Relaxed surfaces of Pb5Zr2Ti3O15 (Pmm2)

Miller indices refer to the conventional cell with roughly a = 4.0 Å, b = 19.9 Å, c = 4.5 Å. A slab's termination, or an adsorbate's site, needn't be the most stable one. Unless it was free, the lattice is the bulk crystal's, which may come from another functional.

A (010) slab (30 O, 10 Pb, 6 Ti and 4 Zr atoms), relaxed in r2SCAN with the first 20 atoms held:
50
Lattice="3.9858 0 0 0 8.7128 0 0 0 32.685" pbc="T T F"
O 1.993 0.687 13.236
Ti 1.993 2.428 13.236
O 0 2.819 13.236
O 1.993 5.043 13.236
Ti 1.993 6.784 13.236
O 0 7.176 13.236
Pb 0 0.026 15.143
O 1.993 2.87 15.143
Pb 0 4.382 15.143
O 1.993 7.226 15.143
O 1.993 0.682 17.063
Ti 1.993 2.425 17.054
O 0 2.824 17.058
O 1.993 5.038 17.063
Ti 1.993 6.782 17.054
O 0 7.181 17.058
O 1.993 2.853 18.947
O 1.993 7.209 18.947
Pb 0 0.019 18.971
Pb 0 4.375 18.971
O 2.031 2.874 7.572
Pb 0.152 4.219 7.586
O 1.955 7.23 7.572
Pb 3.835 8.575 7.585
O 2.073 0.653 9.359
Ti 2.041 2.415 9.376
O 0.026 2.839 9.42
O 1.912 5.01 9.359
Ti 1.945 6.772 9.376
O 3.96 7.196 9.42
O 2.001 2.872 11.335
O 1.985 7.229 11.336
Pb 3.96 0.016 11.361
Pb 0.026 4.372 11.361
O 0 2.634 20.861
O 1.993 4.81 21.016
O 0 7.26 21.023
Zr 1.992 2.639 21.111
Zr 1.993 6.76 21.052
O 1.994 0.53 21.186
Pb 3.98 0.334 22.669
O 1.996 7.146 23.123
O 1.995 2.542 23.204
Pb 0 4.756 23.898
O 1.994 4.863 25.106
Zr 1.994 7.126 25.103
Zr 1.994 2.425 25.154
O 1.994 0.443 25.369
O 0.001 2.825 25.443
O 0.001 6.836 25.392

A (010) slab (30 O, 10 Pb, 6 Ti and 4 Zr atoms), relaxed in r2SCAN:
50
Lattice="3.9858 0 0 0 8.7128 0 0 0 34.7474" pbc="T T F"
O 1.993 7.284 7.615
Pb 0 8.668 7.761
O 0 2.662 9.161
O 1.993 0.583 9.531
Zr 1.993 6.715 9.5
Zr 1.993 2.601 9.655
O 0 7.255 9.669
O 1.993 4.767 9.773
Pb 0 0.062 11.528
O 1.993 2.745 11.665
O 1.993 7.271 11.653
Pb 0 4.49 11.764
O 1.993 5.056 13.429
Ti 1.993 6.826 13.501
O 0 7.167 13.54
O 1.993 0.667 13.634
Ti 1.993 2.402 13.588
O 0 2.834 13.566
Pb 0 0.01 15.443
O 1.993 2.903 15.47
Pb 0 4.387 15.501
O 1.993 7.194 15.463
O 1.993 0.685 17.365
Ti 1.993 2.426 17.39
O 0 2.818 17.36
O 1.993 5.041 17.382
Ti 1.993 6.783 17.357
O 0 7.174 17.388
Pb 0 0.031 19.246
O 1.993 2.838 19.284
Pb 0 4.366 19.305
O 1.993 7.259 19.277
O 1.993 5.023 21.114
Ti 1.993 2.469 21.246
O 0 2.81 21.207
Ti 1.993 6.758 21.16
O 0 7.19 21.181
O 1.993 0.7 21.319
Pb 0 0.134 22.983
O 1.993 2.915 23.094
O 1.993 7.101 23.082
Pb 0 4.419 23.219
O 1.993 0.411 24.974
O 0 2.898 25.079
Zr 1.993 6.958 25.093
Zr 1.993 2.358 25.248
O 1.993 4.939 25.216
O 0 7.019 25.586
Pb 0 4.312 26.986
O 1.993 2.927 27.132

A (100) slab (45 O, 15 Pb, 9 Ti and 6 Zr atoms), relaxed in r2SCAN with the first 25 atoms held:
75
Lattice="4.3564 0 0 0 19.7474 0 0 0 24.9645" pbc="T T F"
Pb 0.019 0 11.486
O 2.892 2.076 11.486
Pb 0.019 4.138 11.486
O 2.824 6.051 11.486
Pb 0.026 7.966 11.486
O 2.819 9.874 11.486
Pb 0.026 11.781 11.486
O 2.824 13.696 11.486
Pb 0.019 15.609 11.486
O 2.892 17.672 11.486
O 2.812 0 13.479
O 0.498 2.05 13.479
Zr 2.455 2.071 13.479
O 2.853 4.163 13.479
O 0.682 6.047 13.479
Ti 2.425 6.055 13.479
O 2.87 7.967 13.479
O 0.687 9.874 13.479
Ti 2.428 9.874 13.479
O 2.87 11.781 13.479
O 0.682 13.701 13.479
Ti 2.425 13.692 13.479
O 2.853 15.585 13.479
O 0.498 17.697 13.479
Zr 2.455 17.676 13.479
O 2.889 2.058 7.429
O 2.889 17.689 7.429
Pb 4.148 0 7.494
Pb 4.205 4.052 7.577
O 2.844 6.039 7.641
Pb 4.222 7.951 7.636
Pb 4.222 11.796 7.636
O 2.844 13.709 7.641
Pb 4.205 15.696 7.577
O 2.844 9.874 7.658
O 2.85 0 9.439
O 0.481 2.092 9.393
Zr 2.445 2.066 9.417
O 0.481 17.655 9.393
Zr 2.445 17.681 9.417
O 2.869 4.123 9.489
O 0.646 6.044 9.478
Ti 2.408 6.044 9.471
O 2.879 7.957 9.526
O 0.641 9.874 9.476
Ti 2.405 9.874 9.494
O 2.879 11.79 9.526
O 0.646 13.703 9.478
Ti 2.408 13.703 9.471
O 2.869 15.624 9.489
Pb 0.112 4.118 15.42
O 2.817 5.985 15.44
O 2.779 9.874 15.446
O 2.817 13.763 15.44
Pb 0.112 15.629 15.42
O 2.732 2.28 15.588
Pb 0.134 7.963 15.593
Pb 0.134 11.785 15.593
O 2.732 17.468 15.588
Pb 0.321 0 16.13
O 0.68 6.074 17.202
Ti 2.423 9.874 17.246
O 0.68 13.674 17.202
Ti 2.415 6.054 17.256
O 0.682 9.874 17.266
Ti 2.415 13.693 17.256
O 2.717 0 17.488
Zr 2.555 2.193 17.506
O 2.8 7.968 17.483
O 2.8 11.78 17.483
Zr 2.555 17.554 17.506
O 0.524 1.996 17.567
O 0.524 17.751 17.567
O 2.758 4.231 17.71
O 2.758 15.517 17.71

A (021) slab (45 O, 15 Pb, 9 Ti and 6 Zr atoms), relaxed in r2SCAN with the first 27 atoms held:
75
Lattice="3.9858 0 0 0 21.5841 0 0 0 26.7936" pbc="T T F"
O 0 4.918 11.322
O 1.993 15.41 11.486
O 1.993 9.311 11.809
Ti 1.993 13.506 11.858
Pb 0 7.299 11.974
O 1.993 3.202 12.111
O 0 13.671 12.222
O 1.993 18.151 12.464
Zr 1.993 1.128 12.591
Pb 0 16.047 12.868
O 0 1.308 12.989
O 1.993 11.937 13.037
O 1.993 5.807 13.349
Ti 1.993 10.013 13.402
Pb 0 3.793 13.513
O 0 10.172 13.76
O 1.993 20.961 13.753
O 1.993 14.569 14.245
Zr 1.993 18.922 14.263
Pb 0 12.548 14.42
O 1.993 8.447 14.576
O 0 19.094 14.664
O 1.993 2.077 14.794
Ti 1.993 6.519 14.941
Pb 0 0.008 15.184
O 0 6.676 15.308
O 1.993 17.169 15.471
O 1.993 13.043 7.025
O 1.993 0.543 7.302
Pb 0 14.422 7.37
Pb 0 1.603 7.53
O 1.993 7.28 7.937
Ti 1.993 12.024 8.472
O 1.993 15.706 8.45
Pb 0 5.802 8.575
O 0 12.181 8.571
O 0 21.325 8.832
O 1.993 10.172 8.959
Zr 1.993 20.912 9.057
O 1.993 4.27 9.306
Ti 1.993 8.264 9.352
O 1.993 18.968 9.541
O 0 8.301 9.706
Zr 1.993 16.843 9.98
O 1.993 12.713 10.265
O 0 17.181 10.509
O 1.993 6.697 10.596
Pb 0 10.742 10.608
O 1.993 0.175 10.829
Ti 1.993 4.721 10.992
Pb 0 19.316 11.407
O 1.993 10.984 15.596
Ti 1.993 15.328 15.928
O 1.993 4.928 16.021
Pb 0 9.095 15.964
O 0 15.282 16.169
O 1.993 20.014 16.397
Zr 1.993 2.908 16.605
O 0 2.986 17.016
O 1.993 13.549 17.053
Ti 1.993 11.642 17.222
Pb 0 17.505 17.167
O 1.993 7.413 17.288
Pb 0 5.745 17.542
O 0 11.835 17.489
O 1.993 1.08 17.741
O 1.993 16.103 17.833
Zr 1.993 20.769 18.143
O 1.993 10.025 18.322
Pb 0 14.223 18.256
O 1.993 3.732 18.739
O 0 20.464 18.722
Ti 1.993 8.345 18.803
O 0 8.014 19.204
Pb 0 2.603 19.274

A (110) slab (45 O, 15 Pb, 9 Ti and 6 Zr atoms), relaxed in r2SCAN with the first 28 atoms held:
75
Lattice="4.3564 0 0 0 20.1457 0 0 0 27.4403" pbc="T T F"
Pb 0.019 16.089 11.718
O 0.682 6.321 11.78
Ti 2.425 6.33 11.781
O 2.892 18.111 12.126
O 2.87 8.203 12.16
Pb 0.019 0 12.537
O 0.687 10.073 12.537
Ti 2.428 10.073 12.537
O 2.892 2.035 12.948
O 2.87 11.942 12.914
O 0.682 13.824 13.294
Ti 2.425 13.816 13.292
Pb 0.019 4.056 13.356
O 2.824 5.931 13.734
O 2.853 15.671 13.667
Pb 0.026 7.809 14.113
O 0.498 17.741 14.085
Zr 2.455 17.721 14.081
O 2.819 9.679 14.49
O 2.812 19.751 14.49
O 0.498 1.616 14.896
Zr 2.455 1.636 14.9
Pb 0.026 11.548 14.868
O 2.824 13.426 15.247
O 2.853 3.686 15.314
Pb 0.019 15.301 15.625
O 0.682 5.533 15.687
Ti 2.425 5.541 15.688
O 2.749 5.863 7.211
Ti 2.353 7.362 8.12
O 2.769 9.225 8.103
O 0.577 7.293 8.205
Pb 4.286 5.035 8.522
Pb 0.163 1.133 8.866
O 2.9 2.7 8.923
O 0.663 10.919 8.904
Ti 2.401 10.887 8.861
O 2.808 12.806 8.987
Ti 2.411 14.552 9.619
O 0.68 14.573 9.665
O 2.83 16.446 9.687
O 2.802 6.789 9.865
O 0.595 18.57 10.027
Zr 2.542 18.408 10.185
Pb 0.146 8.586 10.254
O 2.902 0.324 10.389
O 2.777 10.482 10.636
O 0.55 2.211 10.844
Zr 2.551 2.542 10.879
Pb 0.152 12.335 10.873
O 2.822 4.447 11.448
O 2.815 14.257 11.407
O 2.893 7.425 16.034
O 2.803 17.36 16.073
Ti 2.402 9.31 16.426
O 0.636 9.259 16.458
Pb 0.137 18.9 16.52
O 2.872 11.173 16.77
O 2.716 1.537 17.06
Pb 0.039 3.48 17.109
O 0.628 13.02 17.173
Ti 2.392 13.082 17.19
O 2.884 5.186 17.501
O 2.864 14.929 17.481
Pb 4.226 7.168 17.91
O 0.437 16.987 17.96
O 2.833 8.942 18.242
Zr 2.436 16.875 18.242
O 2.669 19.002 18.365
Pb 4.226 10.87 18.623
Zr 2.518 0.713 18.792
O 2.803 12.656 18.994
O 0.568 0.998 19.157
Pb 4.143 14.486 19.594
O 2.61 16.023 19.963

A (100) slab (90 O, 30 Pb, 18 Ti and 12 Zr atoms), relaxed in r2SCAN with the first 70 atoms held:
150
Lattice="8.7128 0 0 0 19.7474 0 0 0 26.9575" pbc="T T F"
Pb 0.019 0 11.486
Pb 4.375 0 11.486
O 2.892 2.076 11.486
O 7.248 2.076 11.486
Pb 0.019 4.138 11.486
Pb 4.375 4.138 11.486
O 2.824 6.051 11.486
O 7.181 6.051 11.486
Pb 0.026 7.966 11.486
Pb 4.382 7.966 11.486
O 2.819 9.874 11.486
O 7.176 9.874 11.486
Pb 0.026 11.781 11.486
Pb 4.382 11.781 11.486
O 2.824 13.696 11.486
O 7.181 13.696 11.486
Pb 0.019 15.609 11.486
Pb 4.375 15.609 11.486
O 2.892 17.672 11.486
O 7.248 17.672 11.486
O 2.812 0 13.479
O 7.168 0 13.479
O 0.498 2.05 13.479
Zr 2.455 2.071 13.479
O 4.854 2.05 13.479
Zr 6.812 2.071 13.479
O 2.853 4.163 13.479
O 7.209 4.163 13.479
O 0.682 6.047 13.479
O 5.038 6.047 13.479
Ti 2.425 6.055 13.479
Ti 6.782 6.055 13.479
O 2.87 7.967 13.479
O 7.226 7.967 13.479
O 0.687 9.874 13.479
Ti 2.428 9.874 13.479
O 5.043 9.874 13.479
Ti 6.784 9.874 13.479
O 2.87 11.781 13.479
O 7.226 11.781 13.479
O 0.682 13.701 13.479
Ti 2.425 13.692 13.479
O 5.038 13.701 13.479
Ti 6.782 13.692 13.479
O 2.853 15.585 13.479
O 7.209 15.585 13.479
O 0.498 17.697 13.479
Zr 2.455 17.676 13.479
O 4.854 17.697 13.479
Zr 6.812 17.676 13.479
Pb 0.019 0 15.472
Pb 4.375 0 15.472
O 2.892 2.076 15.472
O 7.248 2.076 15.472
Pb 0.019 4.138 15.472
Pb 4.375 4.138 15.472
O 2.824 6.051 15.472
O 7.181 6.051 15.472
Pb 0.026 7.966 15.472
Pb 4.382 7.966 15.472
O 2.819 9.874 15.472
O 7.176 9.874 15.472
Pb 0.026 11.781 15.472
Pb 4.382 11.781 15.472
O 2.824 13.696 15.472
O 7.181 13.696 15.472
Pb 0.019 15.609 15.472
Pb 4.375 15.609 15.472
O 2.892 17.672 15.472
O 7.248 17.672 15.472
Pb 8.553 0 7.539
O 7.29 1.98 7.486
O 7.29 17.767 7.486
Pb 8.614 4.063 7.705
O 7.149 6.067 7.744
Pb 8.533 7.954 7.713
Pb 8.533 11.794 7.713
O 7.149 13.681 7.744
Pb 8.614 15.684 7.705
O 7.147 9.874 7.751
O 0.691 2.274 9.224
O 0.914 6.027 9.244
O 0.914 13.721 9.244
O 0.691 17.474 9.224
O 0.904 9.874 9.273
Zr 6.73 2.054 9.381
O 2.895 7.965 9.433
O 2.895 11.782 9.433
Zr 6.73 17.694 9.381
O 2.636 0 9.491
O 7.344 0 9.534
O 4.789 1.94 9.451
Zr 2.649 2.083 9.516
O 7.192 4.115 9.543
O 2.918 4.157 9.451
Ti 6.611 6.051 9.473
Ti 6.605 9.874 9.496
Ti 6.611 13.697 9.473
O 2.918 15.591 9.451
O 7.192 15.632 9.543
Zr 2.649 17.664 9.516
O 4.789 17.807 9.451
O 4.854 6.047 9.621
Ti 2.647 6.059 9.627
O 7.219 7.963 9.612
Ti 2.637 9.874 9.628
O 4.852 9.874 9.62
O 7.219 11.784 9.612
Ti 2.647 13.689 9.627
O 4.854 13.7 9.621
O 0.498 6.047 17.337
Ti 7.003 6.059 17.33
O 2.863 7.963 17.345
O 0.495 9.874 17.338
Ti 6.994 9.874 17.329
O 2.863 11.784 17.345
O 0.498 13.7 17.337
Ti 7.003 13.689 17.33
O 2.988 0 17.424
Zr 7.005 2.083 17.442
O 2.835 4.115 17.414
O 2.835 15.632 17.414
Zr 7.005 17.664 17.442
O 6.992 0 17.467
O 0.433 1.94 17.507
O 7.274 4.157 17.506
Ti 2.254 6.051 17.484
O 7.252 7.965 17.524
Ti 2.249 9.874 17.461
O 7.252 11.782 17.524
Ti 2.254 13.697 17.484
O 7.274 15.591 17.506
O 0.433 17.807 17.507
Zr 2.374 2.054 17.576
Zr 2.374 17.694 17.576
O 5.047 2.274 17.734
O 5.271 6.027 17.713
O 5.26 9.874 17.685
O 5.271 13.721 17.713
O 5.047 17.474 17.734
O 2.792 6.067 19.213
Pb 4.177 7.954 19.244
O 2.791 9.874 19.206
Pb 4.177 11.794 19.244
O 2.792 13.681 19.213
Pb 4.258 4.063 19.253
Pb 4.258 15.684 19.253
Pb 4.196 0 19.418
O 2.934 1.98 19.472
O 2.934 17.767 19.472
